Relaxed structures from a DFT study of an adlayer of Cp on Ru(10-11)

They can include metastable forms and reference structures, such as a clean host or a free molecule. Learned potentials proposed many of the starting structures, and made any amorphous part.

A slab (C5H5Ru56), relaxed in rev-vdW-DF2 with the first 28 atoms held:
66
Lattice="9.7555 0 0 -4.8777 9.4871 0 0 0 25" pbc="T T F"
Ru 3.493 0 6
Ru 8.371 1.355 6
Ru 3.493 2.711 6
Ru -1.385 4.066 6
Ru 3.493 5.421 6
Ru -1.385 6.777 6
Ru 3.493 8.132 6
Ru 0.866 0 6.343
Ru 5.743 1.355 6.343
Ru 0.866 2.711 6.343
Ru 5.744 4.066 6.343
Ru 0.866 5.421 6.343
Ru 5.744 6.777 6.343
Ru 0.866 8.132 6.343
Ru 7.241 0 8.058
Ru 2.363 1.355 8.058
Ru 7.241 2.711 8.058
Ru 2.363 4.066 8.058
Ru -2.515 5.421 8.058
Ru 2.363 6.777 8.058
Ru -2.515 8.132 8.058
Ru 4.614 0 8.401
Ru -0.264 1.355 8.401
Ru 4.614 2.711 8.401
Ru -0.264 4.066 8.401
Ru 4.614 5.421 8.401
Ru -0.264 6.777 8.401
Ru 4.614 8.132 8.401
Ru 6.09 1.36 10.147
Ru 1.215 2.719 10.148
Ru 1.225 5.429 10.128
Ru 1.228 8.137 10.129
Ru 1.22 0.003 10.159
Ru 6.098 4.077 10.158
Ru 6.099 6.782 10.165
Ru 3.468 1.355 10.487
Ru 8.349 2.722 10.487
Ru 3.473 4.082 10.489
Ru -1.403 5.429 10.486
Ru 3.471 6.781 10.484
Ru -1.404 8.135 10.487
Ru 3.475 9.483 10.492
Ru 0.139 1.383 12.139
Ru 5.018 2.694 12.137
Ru 0.15 4.08 12.143
Ru 0.13 6.783 12.134
Ru 0.153 9.485 12.143
Ru 5.027 5.422 12.187
Ru 5.031 8.139 12.186
Ru 2.385 0.051 12.424
Ru 7.223 1.371 12.417
Ru 2.348 2.706 12.416
Ru 7.262 4.025 12.426
Ru -2.469 6.779 12.447
Ru 2.316 5.404 12.494
Ru 2.319 8.163 12.494
C 3.836 5.595 14.222
C 3.845 7.978 14.226
C 5.239 6.041 14.257
C 2.953 6.791 14.279
C 5.245 7.522 14.257
H 3.564 4.673 14.741
H 3.58 8.906 14.738
H 5.974 5.476 14.838
H -3.771 8.082 14.836
H 2.105 6.794 14.968

A slab (C5H5Ru56), relaxed in rev-vdW-DF2 with the first 28 atoms held:
66
Lattice="9.7555 0 0 -4.8777 9.4871 0 0 0 25" pbc="T T F"
Ru 3.493 0 6
Ru 8.371 1.355 6
Ru 3.493 2.711 6
Ru -1.385 4.066 6
Ru 3.493 5.421 6
Ru -1.385 6.777 6
Ru 3.493 8.132 6
Ru 0.866 0 6.343
Ru 5.743 1.355 6.343
Ru 0.866 2.711 6.343
Ru 5.744 4.066 6.343
Ru 0.866 5.421 6.343
Ru 5.744 6.777 6.343
Ru 0.866 8.132 6.343
Ru 7.241 0 8.058
Ru 2.363 1.355 8.058
Ru 7.241 2.711 8.058
Ru 2.363 4.066 8.058
Ru -2.515 5.421 8.058
Ru 2.363 6.777 8.058
Ru -2.515 8.132 8.058
Ru 4.614 0 8.401
Ru -0.264 1.355 8.401
Ru 4.614 2.711 8.401
Ru -0.264 4.066 8.401
Ru 4.614 5.421 8.401
Ru -0.264 6.777 8.401
Ru 4.614 8.132 8.401
Ru 1.215 0.005 10.147
Ru 6.095 1.365 10.147
Ru 6.103 4.078 10.137
Ru 6.104 6.778 10.134
Ru 1.226 2.718 10.154
Ru 1.23 5.428 10.177
Ru 1.225 8.137 10.154
Ru 3.473 1.366 10.492
Ru 8.352 2.725 10.486
Ru 3.476 4.069 10.483
Ru -1.397 5.426 10.473
Ru 3.473 6.782 10.485
Ru -1.402 8.131 10.488
Ru 3.467 9.486 10.49
Ru 4.999 0.034 12.139
Ru 0.124 1.333 12.136
Ru 5.014 2.728 12.148
Ru 4.998 5.426 12.144
Ru 5.015 8.127 12.147
Ru 0.149 4.04 12.177
Ru 0.144 6.814 12.173
Ru 2.332 0.007 12.421
Ru 7.214 1.358 12.418
Ru 2.379 2.647 12.43
Ru 2.374 8.207 12.429
Ru 7.198 4.056 12.459
Ru 2.409 5.427 12.52
Ru -2.558 6.798 12.454
C -0.92 4.68 14.074
C -0.926 6.17 14.073
C 0.46 4.244 14.305
C 0.451 6.616 14.303
C 1.334 5.434 14.416
H -1.754 4.117 14.554
H -1.763 6.728 14.554
H 0.697 3.304 14.81
H 0.681 7.558 14.808
H 2.165 5.438 15.136

A slab (C5H5Ru56), relaxed in rev-vdW-DF2 with the first 28 atoms held:
66
Lattice="9.7555 0 0 -4.8777 9.4871 0 0 0 25" pbc="T T F"
Ru 3.493 0 6
Ru 8.371 1.355 6
Ru 3.493 2.711 6
Ru -1.385 4.066 6
Ru 3.493 5.421 6
Ru -1.385 6.777 6
Ru 3.493 8.132 6
Ru 0.866 0 6.343
Ru 5.743 1.355 6.343
Ru 0.866 2.711 6.343
Ru 5.744 4.066 6.343
Ru 0.866 5.421 6.343
Ru 5.744 6.777 6.343
Ru 0.866 8.132 6.343
Ru 7.241 0 8.058
Ru 2.363 1.355 8.058
Ru 7.241 2.711 8.058
Ru 2.363 4.066 8.058
Ru -2.515 5.421 8.058
Ru 2.363 6.777 8.058
Ru -2.515 8.132 8.058
Ru 4.614 0 8.401
Ru -0.264 1.355 8.401
Ru 4.614 2.711 8.401
Ru -0.264 4.066 8.401
Ru 4.614 5.421 8.401
Ru -0.264 6.777 8.401
Ru 4.614 8.132 8.401
Ru 1.221 0.006 10.146
Ru 6.098 1.356 10.149
Ru 1.221 2.721 10.147
Ru 6.098 4.07 10.146
Ru 6.095 6.784 10.138
Ru 1.229 8.139 10.148
Ru 1.222 5.437 10.151
Ru 3.471 1.355 10.49
Ru 8.356 2.719 10.484
Ru 3.476 4.072 10.487
Ru -1.405 5.431 10.489
Ru 3.504 6.793 10.496
Ru -1.421 8.133 10.492
Ru 3.504 9.483 10.496
Ru 5.02 0.006 12.139
Ru 0.127 1.401 12.144
Ru 5.006 2.701 12.144
Ru 0.124 4.086 12.147
Ru 5.005 5.391 12.144
Ru 0.144 6.777 12.142
Ru 4.998 8.143 12.184
Ru 7.223 1.356 12.421
Ru 2.344 2.763 12.415
Ru 7.223 4.026 12.417
Ru 2.345 5.433 12.422
Ru 2.327 8.142 12.419
Ru 2.398 0.056 12.517
Ru -2.478 6.732 12.511
C 5.297 8.168 14.325
C 6.138 6.966 14.475
C -3.553 9.324 14.488
C -2.249 7.373 14.624
C -2.21 8.839 14.626
H 5.739 6.013 14.825
H 4.294 8.193 14.767
H 0.981 0.803 14.859
H -1.462 6.76 15.065
H -1.382 9.405 15.053

A slab (C5H5Ru56), relaxed in rev-vdW-DF2 with the first 28 atoms held:
66
Lattice="9.7555 0 0 -4.8777 9.4871 0 0 0 25" pbc="T T F"
Ru 3.493 0 6
Ru 8.371 1.355 6
Ru 3.493 2.711 6
Ru -1.385 4.066 6
Ru 3.493 5.421 6
Ru -1.385 6.777 6
Ru 3.493 8.132 6
Ru 0.866 0 6.343
Ru 5.743 1.355 6.343
Ru 0.866 2.711 6.343
Ru 5.744 4.066 6.343
Ru 0.866 5.421 6.343
Ru 5.744 6.777 6.343
Ru 0.866 8.132 6.343
Ru 7.241 0 8.058
Ru 2.363 1.355 8.058
Ru 7.241 2.711 8.058
Ru 2.363 4.066 8.058
Ru -2.515 5.421 8.058
Ru 2.363 6.777 8.058
Ru -2.515 8.132 8.058
Ru 4.614 0 8.401
Ru -0.264 1.355 8.401
Ru 4.614 2.711 8.401
Ru -0.264 4.066 8.401
Ru 4.614 5.421 8.401
Ru -0.264 6.777 8.401
Ru 4.614 8.132 8.401
Ru 6.095 1.367 10.148
Ru 6.111 4.073 10.136
Ru 6.09 6.779 10.149
Ru 1.214 0.008 10.153
Ru 1.234 2.712 10.172
Ru 1.229 5.431 10.175
Ru 1.213 8.139 10.153
Ru 8.347 0.006 10.486
Ru 3.473 1.353 10.484
Ru -1.377 2.729 10.495
Ru 3.463 4.071 10.468
Ru -1.38 5.414 10.492
Ru 3.468 6.787 10.488
Ru -1.409 8.138 10.485
Ru 4.989 0.021 12.15
Ru 0.116 1.333 12.143
Ru 5.016 2.717 12.123
Ru 5.011 5.421 12.125
Ru 0.111 6.812 12.142
Ru 4.994 8.122 12.148
Ru 0.114 4.07 12.237
Ru 7.205 1.363 12.419
Ru 7.185 4.076 12.411
Ru -2.552 6.779 12.418
Ru 2.331 8.175 12.42
Ru -2.544 9.457 12.422
Ru 2.417 2.691 12.495
Ru 2.403 5.459 12.5
C 0.321 3.317 14.394
C 0.272 4.749 14.392
C 1.727 2.895 14.506
C 2.533 4.109 14.538
C 1.65 5.264 14.503
H -0.512 2.68 14.691
H -0.598 5.329 14.703
H 3.554 4.14 14.913
H 2.015 1.986 15.04
H 1.877 6.192 15.032

A slab (C5H5Ru56), relaxed in rev-vdW-DF2 with the first 28 atoms held:
66
Lattice="9.7555 0 0 -4.8777 9.4871 0 0 0 25" pbc="T T F"
Ru 3.493 0 6
Ru 8.371 1.355 6
Ru 3.493 2.711 6
Ru -1.385 4.066 6
Ru 3.493 5.421 6
Ru -1.385 6.777 6
Ru 3.493 8.132 6
Ru 0.866 0 6.343
Ru 5.743 1.355 6.343
Ru 0.866 2.711 6.343
Ru 5.744 4.066 6.343
Ru 0.866 5.421 6.343
Ru 5.744 6.777 6.343
Ru 0.866 8.132 6.343
Ru 7.241 0 8.058
Ru 2.363 1.355 8.058
Ru 7.241 2.711 8.058
Ru 2.363 4.066 8.058
Ru -2.515 5.421 8.058
Ru 2.363 6.777 8.058
Ru -2.515 8.132 8.058
Ru 4.614 0 8.401
Ru -0.264 1.355 8.401
Ru 4.614 2.711 8.401
Ru -0.264 4.066 8.401
Ru 4.614 5.421 8.401
Ru -0.264 6.777 8.401
Ru 4.614 8.132 8.401
Ru 1.216 0.009 10.148
Ru 1.226 2.719 10.129
Ru 1.227 5.426 10.127
Ru 1.213 8.137 10.147
Ru 6.098 1.367 10.159
Ru 6.099 4.072 10.165
Ru 6.098 6.78 10.159
Ru 8.35 0.012 10.488
Ru 3.474 1.372 10.489
Ru 8.353 2.719 10.486
Ru 3.472 4.071 10.484
Ru -1.404 5.425 10.487
Ru 3.475 6.773 10.492
Ru -1.409 8.131 10.487
Ru 0.151 1.369 12.143
Ru 0.132 4.072 12.133
Ru 0.154 6.775 12.143
Ru 5.017 8.16 12.139
Ru 0.141 9.471 12.137
Ru 5.031 2.714 12.188
Ru 5.027 5.429 12.183
Ru 7.263 1.314 12.426
Ru 7.288 4.07 12.447
Ru -2.493 6.827 12.424
Ru 2.346 8.148 12.418
Ru -2.529 9.482 12.416
Ru 2.319 2.692 12.494
Ru 2.317 5.451 12.493
C 3.852 2.879 14.225
C 3.819 5.262 14.228
C 5.247 3.35 14.255
C 2.949 4.059 14.281
C 5.226 4.831 14.255
H 3.596 1.952 14.743
H 3.538 6.184 14.741
H 5.994 2.799 14.835
H 5.957 5.404 14.834
H 2.099 4.046 14.968

A slab (C10H10Ru56), relaxed in rev-vdW-DF2 with the first 28 atoms held:
76
Lattice="9.7555 0 0 -4.8777 9.4871 0 0 0 25" pbc="T T F"
Ru 3.493 0 6
Ru 8.371 1.355 6
Ru 3.493 2.711 6
Ru -1.385 4.066 6
Ru 3.493 5.421 6
Ru -1.385 6.777 6
Ru 3.493 8.132 6
Ru 0.866 0 6.343
Ru 5.743 1.355 6.343
Ru 0.866 2.711 6.343
Ru 5.744 4.066 6.343
Ru 0.866 5.421 6.343
Ru 5.744 6.777 6.343
Ru 0.866 8.132 6.343
Ru 7.241 0 8.058
Ru 2.363 1.355 8.058
Ru 7.241 2.711 8.058
Ru 2.363 4.066 8.058
Ru -2.515 5.421 8.058
Ru 2.363 6.777 8.058
Ru -2.515 8.132 8.058
Ru 4.614 0 8.401
Ru -0.264 1.355 8.401
Ru 4.614 2.711 8.401
Ru -0.264 4.066 8.401
Ru 4.614 5.421 8.401
Ru -0.264 6.777 8.401
Ru 4.614 8.132 8.401
Ru 6.102 1.362 10.122
Ru 1.219 2.719 10.136
Ru 1.221 5.423 10.129
Ru 1.218 8.135 10.122
Ru 1.214 0.01 10.161
Ru 6.097 4.071 10.164
Ru 6.099 6.787 10.158
Ru 8.339 0.011 10.499
Ru 3.476 1.367 10.485
Ru 8.354 2.706 10.492
Ru 3.476 4.065 10.477
Ru -1.409 5.434 10.473
Ru 3.479 6.79 10.501
Ru -1.411 8.136 10.484
Ru 0.129 4.097 12.134
Ru 0.157 6.771 12.132
Ru 0.132 9.463 12.123
Ru 0.149 1.375 12.182
Ru 5.038 2.675 12.169
Ru 5.039 5.442 12.175
Ru 5.032 8.161 12.195
Ru 2.407 0.003 12.432
Ru 2.355 2.738 12.447
Ru 2.328 5.424 12.441
Ru -2.456 6.805 12.42
Ru 7.24 1.314 12.482
Ru 7.283 4.073 12.499
Ru 2.314 8.112 12.488
C 3.958 3.323 14.069
C 3.974 4.81 14.073
C 3.856 8.322 14.223
C 0.277 0.836 14.271
C 8.613 1.212 14.278
C 5.33 2.859 14.293
C 5.364 5.233 14.293
C -4.522 8.847 14.254
C 2.912 9.471 14.307
C 6.229 4.035 14.407
H 3.117 2.772 14.553
H 3.139 5.358 14.564
H 0.996 1.426 14.847
H 5.534 1.92 14.812
H 8.311 2.124 14.796
H 5.618 6.154 14.821
H 3.63 7.398 14.757
H -3.75 8.332 14.835
H 2.056 9.407 14.984
H 7.038 4.035 15.153

A slab (C10H10Ru56), relaxed in rev-vdW-DF2 with the first 28 atoms held:
76
Lattice="9.7555 0 0 -4.8777 9.4871 0 0 0 25" pbc="T T F"
Ru 3.493 0 6
Ru 8.371 1.355 6
Ru 3.493 2.711 6
Ru -1.385 4.066 6
Ru 3.493 5.421 6
Ru -1.385 6.777 6
Ru 3.493 8.132 6
Ru 0.866 0 6.343
Ru 5.743 1.355 6.343
Ru 0.866 2.711 6.343
Ru 5.744 4.066 6.343
Ru 0.866 5.421 6.343
Ru 5.744 6.777 6.343
Ru 0.866 8.132 6.343
Ru 7.241 0 8.058
Ru 2.363 1.355 8.058
Ru 7.241 2.711 8.058
Ru 2.363 4.066 8.058
Ru -2.515 5.421 8.058
Ru 2.363 6.777 8.058
Ru -2.515 8.132 8.058
Ru 4.614 0 8.401
Ru -0.264 1.355 8.401
Ru 4.614 2.711 8.401
Ru -0.264 4.066 8.401
Ru 4.614 5.421 8.401
Ru -0.264 6.777 8.401
Ru 4.614 8.132 8.401
Ru 1.223 0.004 10.135
Ru 1.194 2.711 10.087
Ru 1.214 5.429 10.123
Ru 1.231 8.145 10.126
Ru 6.091 1.36 10.158
Ru 6.097 4.08 10.156
Ru 6.093 6.788 10.16
Ru 8.363 0.004 10.49
Ru 3.456 1.355 10.506
Ru 8.343 2.727 10.476
Ru 3.473 4.064 10.514
Ru -1.414 5.425 10.473
Ru 3.464 6.785 10.483
Ru -1.393 8.152 10.487
Ru 0.154 1.391 12.113
Ru 0.178 4.069 12.123
Ru 0.141 6.765 12.118
Ru 5.075 0.002 12.208
Ru 4.99 2.71 12.16
Ru 5.03 5.442 12.187
Ru 5.055 8.149 12.185
Ru 7.294 1.39 12.432
Ru 7.299 4.052 12.418
Ru -2.466 6.762 12.429
Ru 2.404 0.009 12.493
Ru 2.336 2.715 12.516
Ru 2.324 5.424 12.489
Ru 2.368 8.123 12.476
C 5.27 0.928 14.244
C 3.816 5.652 14.217
C 3.868 8.032 14.238
C 4.11 0.035 14.314
C 4.786 2.322 14.28
C 5.228 6.07 14.252
C 2.954 6.866 14.289
C 5.259 7.549 14.255
C 2.902 0.856 14.439
C 3.31 2.273 14.393
H 6.211 0.647 14.736
H -0.701 8.515 14.727
H 3.63 8.973 14.739
H 5.357 3.07 14.84
H 3.532 4.754 14.764
H 5.953 5.498 14.841
H -3.743 8.085 14.838
H 2.781 2.987 15.038
H 2.11 6.871 14.983
H 2.062 0.555 15.073

A slab (C10H10Ru56), relaxed in rev-vdW-DF2 with the first 28 atoms held:
76
Lattice="9.7555 0 0 -4.8777 9.4871 0 0 0 25" pbc="T T F"
Ru 3.493 0 6
Ru 8.371 1.355 6
Ru 3.493 2.711 6
Ru -1.385 4.066 6
Ru 3.493 5.421 6
Ru -1.385 6.777 6
Ru 3.493 8.132 6
Ru 0.866 0 6.343
Ru 5.743 1.355 6.343
Ru 0.866 2.711 6.343
Ru 5.744 4.066 6.343
Ru 0.866 5.421 6.343
Ru 5.744 6.777 6.343
Ru 0.866 8.132 6.343
Ru 7.241 0 8.058
Ru 2.363 1.355 8.058
Ru 7.241 2.711 8.058
Ru 2.363 4.066 8.058
Ru -2.515 5.421 8.058
Ru 2.363 6.777 8.058
Ru -2.515 8.132 8.058
Ru 4.614 0 8.401
Ru -0.264 1.355 8.401
Ru 4.614 2.711 8.401
Ru -0.264 4.066 8.401
Ru 4.614 5.421 8.401
Ru -0.264 6.777 8.401
Ru 4.614 8.132 8.401
Ru 1.199 0.005 10.133
Ru 6.087 1.36 10.141
Ru 6.107 4.069 10.129
Ru 6.087 6.776 10.144
Ru 1.218 8.14 10.143
Ru 1.23 2.715 10.161
Ru 1.22 5.439 10.175
Ru 8.371 0.001 10.496
Ru 3.452 1.345 10.501
Ru -1.372 2.731 10.497
Ru 3.462 4.074 10.462
Ru -1.388 5.421 10.493
Ru 3.493 6.795 10.492
Ru -1.425 8.145 10.487
Ru 5.004 0.024 12.14
Ru 0.109 1.37 12.147
Ru 5.014 2.7 12.12
Ru 5.006 5.382 12.115
Ru 0.117 6.816 12.133
Ru 0.113 4.094 12.24
Ru 4.986 8.1 12.178
Ru 7.208 1.363 12.406
Ru 7.187 4.032 12.4
Ru 2.315 8.181 12.403
Ru 2.387 0.013 12.497
Ru 2.433 2.74 12.472
Ru 2.397 5.486 12.499
Ru -2.497 6.729 12.516
C 5.284 7.988 14.318
C 0.435 3.297 14.396
C 0.241 4.716 14.38
C -3.727 9.249 14.438
C 1.873 3.013 14.505
C 2.553 4.31 14.532
C 1.563 5.368 14.498
C -3.478 6.904 14.497
C -2.177 7.502 14.617
C -2.328 8.96 14.607
H -0.349 2.599 14.694
H -0.685 5.185 14.705
H 0.668 0.679 14.77
H 4.283 7.901 14.755
H 3.566 4.426 14.915
H 6.011 5.928 14.904
H 1.693 6.328 15.002
H 3.279 0.14 15.069
H 2.256 2.169 15.082
H -1.303 7.029 15.063

A slab (C10H10Ru56), relaxed in rev-vdW-DF2 with the first 28 atoms held:
76
Lattice="9.7555 0 0 -4.8777 9.4871 0 0 0 25" pbc="T T F"
Ru 3.493 0 6
Ru 8.371 1.355 6
Ru 3.493 2.711 6
Ru -1.385 4.066 6
Ru 3.493 5.421 6
Ru -1.385 6.777 6
Ru 3.493 8.132 6
Ru 0.866 0 6.343
Ru 5.743 1.355 6.343
Ru 0.866 2.711 6.343
Ru 5.744 4.066 6.343
Ru 0.866 5.421 6.343
Ru 5.744 6.777 6.343
Ru 0.866 8.132 6.343
Ru 7.241 0 8.058
Ru 2.363 1.355 8.058
Ru 7.241 2.711 8.058
Ru 2.363 4.066 8.058
Ru -2.515 5.421 8.058
Ru 2.363 6.777 8.058
Ru -2.515 8.132 8.058
Ru 4.614 0 8.401
Ru -0.264 1.355 8.401
Ru 4.614 2.711 8.401
Ru -0.264 4.066 8.401
Ru 4.614 5.421 8.401
Ru -0.264 6.777 8.401
Ru 4.614 8.132 8.401
Ru 1.213 0.013 10.146
Ru 1.233 2.719 10.129
Ru 1.209 5.432 10.142
Ru 6.077 6.782 10.13
Ru 1.217 8.136 10.141
Ru 6.102 1.353 10.175
Ru 6.106 4.073 10.161
Ru 3.491 1.368 10.496
Ru 8.345 2.715 10.459
Ru 3.5 4.062 10.495
Ru -1.427 5.44 10.502
Ru 3.496 6.791 10.495
Ru -1.427 8.129 10.489
Ru 3.495 9.479 10.491
Ru 0.132 1.403 12.116
Ru 0.133 4.081 12.122
Ru 4.987 5.419 12.144
Ru 0.128 6.758 12.139
Ru 0.121 9.458 12.131
Ru 4.993 2.693 12.241
Ru 4.983 8.173 12.18
Ru 2.311 2.764 12.399
Ru 2.33 5.428 12.406
Ru 2.314 8.102 12.405
Ru 2.383 0.061 12.514
Ru 7.279 1.31 12.496
Ru 7.309 4.05 12.477
Ru -2.493 6.776 12.493
C 5.282 8.306 14.318
C 5.138 2.08 14.385
C 5.308 3.502 14.399
C 6.023 7.043 14.434
C 6.469 1.448 14.498
C 7.442 2.523 14.532
C 6.741 3.806 14.509
C -3.477 9.388 14.493
C -2.331 7.327 14.601
C -2.178 8.786 14.61
H 4.219 1.597 14.708
H 4.514 4.19 14.694
H 5.537 6.128 14.767
H 4.283 8.394 14.759
H 1.138 0.877 14.901
H 8.458 2.422 14.909
H 6.615 0.494 15.008
H 7.113 4.66 15.079
H -1.606 6.66 15.069
H -1.302 9.256 15.057

A slab (C15H15Ru56), relaxed in rev-vdW-DF2 with the first 28 atoms held:
86
Lattice="9.7555 0 0 -4.8777 9.4871 0 0 0 25" pbc="T T F"
Ru 3.493 0 6
Ru 8.371 1.355 6
Ru 3.493 2.711 6
Ru -1.385 4.066 6
Ru 3.493 5.421 6
Ru -1.385 6.777 6
Ru 3.493 8.132 6
Ru 0.866 0 6.343
Ru 5.743 1.355 6.343
Ru 0.866 2.711 6.343
Ru 5.744 4.066 6.343
Ru 0.866 5.421 6.343
Ru 5.744 6.777 6.343
Ru 0.866 8.132 6.343
Ru 7.241 0 8.058
Ru 2.363 1.355 8.058
Ru 7.241 2.711 8.058
Ru 2.363 4.066 8.058
Ru -2.515 5.421 8.058
Ru 2.363 6.777 8.058
Ru -2.515 8.132 8.058
Ru 4.614 0 8.401
Ru -0.264 1.355 8.401
Ru 4.614 2.711 8.401
Ru -0.264 4.066 8.401
Ru 4.614 5.421 8.401
Ru -0.264 6.777 8.401
Ru 4.614 8.132 8.401
Ru 6.095 1.361 10.121
Ru 1.222 2.717 10.146
Ru 6.084 4.07 10.109
Ru 1.207 5.428 10.138
Ru 6.108 6.789 10.131
Ru 1.214 8.141 10.129
Ru 1.212 0.006 10.158
Ru 8.353 0.005 10.47
Ru 3.471 1.365 10.476
Ru -1.389 2.74 10.505
Ru 3.466 4.066 10.505
Ru -1.418 5.423 10.518
Ru 3.491 6.768 10.487
Ru -1.401 8.13 10.474
Ru 5.008 0.005 12.114
Ru 5.016 5.397 12.14
Ru 0.15 1.392 12.172
Ru 5.087 2.696 12.175
Ru 0.162 4.105 12.162
Ru 0.18 6.793 12.172
Ru 5.037 8.108 12.18
Ru 7.242 1.31 12.434
Ru 2.361 8.165 12.428
Ru 2.378 0.009 12.488
Ru 2.443 2.715 12.469
Ru 7.293 4.068 12.521
Ru 2.438 5.446 12.502
Ru -2.487 6.76 12.489
C 8.737 0.697 14.072
C 3.943 8.701 14.084
C 5.27 3.503 14.234
C 0.111 4.738 14.242
C 4.675 4.86 14.225
C 0.311 6.208 14.244
C 0.329 1.219 14.287
C 4.187 2.541 14.328
C -1.007 6.836 14.302
C 5.35 8.345 14.296
C 1.288 0.092 14.397
C -1.332 4.482 14.354
C 3.212 4.696 14.383
C -2.019 5.787 14.418
C 2.929 3.248 14.484
H 7.874 1.204 14.568
H 3.15 8.099 14.578
H 4.335 1.518 14.672
H 6.212 3.279 14.739
H -1.131 7.83 14.73
H 0.473 2.158 14.816
H 0.78 4.128 14.845
H 5.13 5.646 14.829
H 1.135 6.675 14.79
H 5.635 7.448 14.841
H -1.638 3.661 15.013
H 2.092 0.143 15.149
H 2.7 5.38 15.075
H -2.875 5.909 15.082
H 2.178 2.854 15.172

A slab (C15H15Ru56), relaxed in rev-vdW-DF2 with the first 28 atoms held:
86
Lattice="9.7555 0 0 -4.8777 9.4871 0 0 0 25" pbc="T T F"
Ru 3.493 0 6
Ru 8.371 1.355 6
Ru 3.493 2.711 6
Ru -1.385 4.066 6
Ru 3.493 5.421 6
Ru -1.385 6.777 6
Ru 3.493 8.132 6
Ru 0.866 0 6.343
Ru 5.743 1.355 6.343
Ru 0.866 2.711 6.343
Ru 5.744 4.066 6.343
Ru 0.866 5.421 6.343
Ru 5.744 6.777 6.343
Ru 0.866 8.132 6.343
Ru 7.241 0 8.058
Ru 2.363 1.355 8.058
Ru 7.241 2.711 8.058
Ru 2.363 4.066 8.058
Ru -2.515 5.421 8.058
Ru 2.363 6.777 8.058
Ru -2.515 8.132 8.058
Ru 4.614 0 8.401
Ru -0.264 1.355 8.401
Ru 4.614 2.711 8.401
Ru -0.264 4.066 8.401
Ru 4.614 5.421 8.401
Ru -0.264 6.777 8.401
Ru 4.614 8.132 8.401
Ru 1.224 0.011 10.131
Ru 1.199 2.726 10.105
Ru 6.106 4.078 10.138
Ru 1.222 5.418 10.134
Ru 1.215 8.129 10.086
Ru 6.099 1.353 10.176
Ru 6.09 6.782 10.15
Ru 3.468 1.366 10.506
Ru 8.337 2.719 10.485
Ru 3.491 4.064 10.501
Ru -1.394 5.427 10.475
Ru 3.46 6.776 10.499
Ru -1.393 8.155 10.467
Ru 3.489 9.476 10.494
Ru 0.151 1.383 12.13
Ru 0.154 6.776 12.093
Ru 4.996 8.142 12.145
Ru 5.005 2.67 12.183
Ru 0.181 4.075 12.176
Ru 5.064 5.441 12.218
Ru 0.171 9.484 12.18
Ru -2.47 6.805 12.409
Ru 7.333 1.368 12.505
Ru 2.41 2.719 12.488
Ru 7.273 4.082 12.472
Ru 2.386 5.419 12.497
Ru 2.361 8.103 12.512
Ru -2.497 9.482 12.482
C -0.682 1.751 14.232
C 0.06 3.034 14.153
C 5.262 6.361 14.234
C 4.942 0.503 14.271
C 4.675 1.968 14.253
C -0.927 4.114 14.278
C 4.051 5.532 14.282
C 4.855 7.775 14.269
C 3.217 2.146 14.41
C 2.885 6.428 14.408
C 3.382 7.819 14.385
C -1.221 9.31 14.406
C 2.608 0.807 14.513
C 7.672 2.059 14.513
C 7.519 3.525 14.523
H -0.656 5.105 14.646
H -0.24 0.875 14.707
H 1.004 3.124 14.688
H 4.065 4.55 14.75
H 5.802 0.088 14.799
H 5.316 2.625 14.844
H 6.172 6.035 14.753
H -1.292 8.291 14.788
H -4.288 8.476 14.841
H 2.034 6.16 15.044
H 2.919 8.584 15.02
H 1.691 0.64 15.079
H 2.875 2.943 15.084
H 7.109 1.438 15.214
H 6.781 4.022 15.16

A slab (C15H15Ru56), relaxed in rev-vdW-DF2 with the first 28 atoms held:
86
Lattice="9.7555 0 0 -4.8777 9.4871 0 0 0 25" pbc="T T F"
Ru 3.493 0 6
Ru 8.371 1.355 6
Ru 3.493 2.711 6
Ru -1.385 4.066 6
Ru 3.493 5.421 6
Ru -1.385 6.777 6
Ru 3.493 8.132 6
Ru 0.866 0 6.343
Ru 5.743 1.355 6.343
Ru 0.866 2.711 6.343
Ru 5.744 4.066 6.343
Ru 0.866 5.421 6.343
Ru 5.744 6.777 6.343
Ru 0.866 8.132 6.343
Ru 7.241 0 8.058
Ru 2.363 1.355 8.058
Ru 7.241 2.711 8.058
Ru 2.363 4.066 8.058
Ru -2.515 5.421 8.058
Ru 2.363 6.777 8.058
Ru -2.515 8.132 8.058
Ru 4.614 0 8.401
Ru -0.264 1.355 8.401
Ru 4.614 2.711 8.401
Ru -0.264 4.066 8.401
Ru 4.614 5.421 8.401
Ru -0.264 6.777 8.401
Ru 4.614 8.132 8.401
Ru 1.21 0.01 10.116
Ru 1.205 2.701 10.121
Ru 6.078 4.068 10.093
Ru 1.204 5.43 10.148
Ru 6.099 6.784 10.12
Ru 6.107 1.355 10.159
Ru 1.241 8.133 10.151
Ru 3.476 1.349 10.478
Ru 8.338 2.72 10.516
Ru 3.471 4.05 10.475
Ru -1.426 5.426 10.506
Ru 3.48 6.779 10.471
Ru -1.387 8.141 10.499
Ru 3.468 9.481 10.469
Ru 5.024 2.762 12.132
Ru 5.03 5.42 12.089
Ru 5.097 8.112 12.144
Ru 0.168 9.478 12.146
Ru 0.154 1.337 12.168
Ru 0.131 4.076 12.154
Ru 0.187 6.769 12.215
Ru 2.363 2.782 12.444
Ru 2.406 5.416 12.403
Ru 2.406 0.019 12.505
Ru 7.258 4.105 12.506
Ru -2.485 6.756 12.464
Ru 2.433 8.099 12.485
Ru 7.248 1.357 12.619
C 3.663 2.236 14.118
C 0.496 0.663 14.215
C 3.65 0.747 14.205
C 8.81 0.973 14.237
C 0.271 5.893 14.25
C 4.165 8.091 14.207
C -4.241 8.675 14.206
C 5.066 0.338 14.256
C 5.043 2.701 14.263
C -0.06 4.451 14.284
C -0.991 6.649 14.275
C 3.177 9.176 14.305
C 5.937 1.539 14.406
C -1.527 4.332 14.412
C -2.101 5.684 14.399
H 2.862 2.838 14.614
H 5.261 3.657 14.75
H 3.994 7.116 14.666
H 1.152 1.283 14.831
H 0.585 3.769 14.85
H 1.144 6.272 14.795
H -1.048 7.623 14.754
H -3.446 8.17 14.763
H 0.451 8.915 14.802
H 8.532 1.812 14.874
H 2.988 0.294 14.962
H -2.985 5.909 15.002
H 7.788 3.564 15.056
H 2.386 9.084 15.052
H 6.633 1.567 15.258
